Relaxed structures from a DFT study of cleavage through a sheet of Pd on Cu sites in the (111) plane of Cu (Fm-3m); 4.52 Pd per nm² or 1 per 4 primitive cells of the plane, neutral cell, cut between atomic planes 2.06 Å apart

They can include metastable forms, forms that only their symmetry keeps from distorting, and reference structures, such as a clean host or a free molecule. Many lattices were held, and may come from another functional. Learned potentials proposed many of the starting structures, and made any amorphous part.

A slab (27 Cu and 1 Pd atoms), relaxed in r2SCAN with the first 4 atoms held:
28
Lattice="5.0534 0 0 2.5267 4.3764 0 0 0 24.9" pbc="T T F"
Cu 1.264 0.729 12.439
Cu 3.791 0.729 12.439
Cu 2.527 2.917 12.439
Cu 5.054 2.917 12.439
Cu 1.264 0.729 6.285
Cu 3.791 0.729 6.284
Cu 2.528 2.917 6.284
Cu 5.054 2.917 6.284
Cu 2.527 1.458 8.331
Cu 5.054 1.458 8.331
Cu 3.791 3.646 8.331
Cu 6.318 3.646 8.332
Cu 0.001 0 10.382
Cu 2.527 0 10.382
Cu 1.264 2.187 10.382
Cu 3.791 2.188 10.381
Cu 2.529 1.459 14.495
Cu 5.052 1.459 14.495
Cu 3.791 3.644 14.495
Cu 6.318 3.646 14.502
Cu 3.791 2.188 16.563
Cu 6.317 2.191 16.55
Cu 5.057 4.374 16.55
Cu 7.578 4.374 16.55
Cu 3.791 0.728 18.616
Cu 2.527 2.918 18.616
Cu 5.055 2.918 18.616
Pd 1.264 0.729 18.69

A periodic cell of the crystal with a sheet of the guest (Cu27Pd), relaxed in r2SCAN with its height free:
{"group": "R-3m", "cell": {"a": 5.053, "c": 43.611}, "sites": [["Cu", "6c", 0, 0, 0.1429], ["Cu", "6c", 0, 0, 0.2854], ["Cu", "6c", 0, 0, 0.4293], ["Cu", "9e", 0, 0.5, 0], ["Cu", "18h", 0.0003, 0.5001, 0.8569], ["Cu", "18h", 0.0008, 0.5004, 0.4291], ["Cu", "18h", 0.0031, 0.5016, 0.2845], ["Pd", "3a", 0, 0, 0]]}
